Relaxed surfaces of ZrGaRu2 (P4/mmm)

Miller indices refer to the conventional cell with roughly a = 4.4 Å, c = 3.2 Å. A slab's termination, or an adsorbate's site, needn't be the most stable one. Unless it was free, the lattice is the bulk crystal's, which may come from another functional.

A (111) slab (4 Ga, 8 Ru and 4 Zr atoms), relaxed in RPBE:
16
Lattice="5.4869 0 0 1.9575 5.1258 0 0 0 21.7697" pbc="T T F"
Ga 3.859 2.657 7.433
Zr 7.341 5.055 7.447
Ru 2.684 0.155 7.631
Ru 1.102 2.452 7.631
Ru 4.497 1.208 9.722
Ru 2.732 3.77 9.722
Zr 5.473 3.768 9.733
Ga 1.726 1.189 9.852
Ga 7.29 5.019 11.918
Zr 3.544 2.44 12.037
Ru 6.284 2.438 12.048
Ru 4.52 5 12.048
Ru 4.375 0.927 14.139
Ru 2.427 3.757 14.139
Zr 1.675 1.153 14.322
Ga 5.158 3.551 14.337

A (111) slab with CO added as an adsorbate (1 C, 4 Ga, 1 O, 8 Ru and 4 Zr atoms), relaxed in RPBE with the first 8 atoms held:
18
Lattice="5.4869 0 0 1.9575 5.1258 0 0 0 21.7697" pbc="T T F"
Ga 3.859 2.657 6.183
Zr 7.341 5.055 6.197
Ru 2.684 0.155 6.381
Ru 1.102 2.452 6.381
Ru 4.497 1.208 8.472
Ru 2.732 3.77 8.472
Zr 5.473 3.768 8.483
Ga 1.726 1.189 8.602
Ga 7.272 5.005 10.714
Zr 3.555 2.414 10.775
Ru 6.305 2.437 10.812
Ru 4.496 4.989 10.802
Ru 4.313 1.057 12.904
Ga 5.251 3.628 12.98
Zr 1.584 1.122 13.084
Ru 2.453 3.728 13.091
C 2.699 3.835 14.952
O 2.824 3.859 16.117

A (111) slab with CO added as an adsorbate (1 C, 4 Ga, 1 O, 8 Ru and 4 Zr atoms), relaxed in RPBE with the first 8 atoms held:
18
Lattice="5.4869 0 0 1.9575 5.1258 0 0 0 21.7697" pbc="T T F"
Ga 3.859 2.657 6.183
Zr 7.341 5.055 6.197
Ru 2.684 0.155 6.381
Ru 1.102 2.452 6.381
Ru 4.497 1.208 8.472
Ru 2.732 3.77 8.472
Zr 5.473 3.768 8.483
Ga 1.726 1.189 8.602
Ga 7.249 4.991 10.689
Zr 3.509 2.417 10.773
Ru 6.249 2.403 10.813
Ru 4.474 4.981 10.813
Ru 4.238 1.138 13.007
Ru 2.574 3.554 13.007
Ga 5.399 3.718 12.985
Zr 1.443 0.994 13.065
C 3.291 2.265 14.453
O 3.384 2.328 15.645
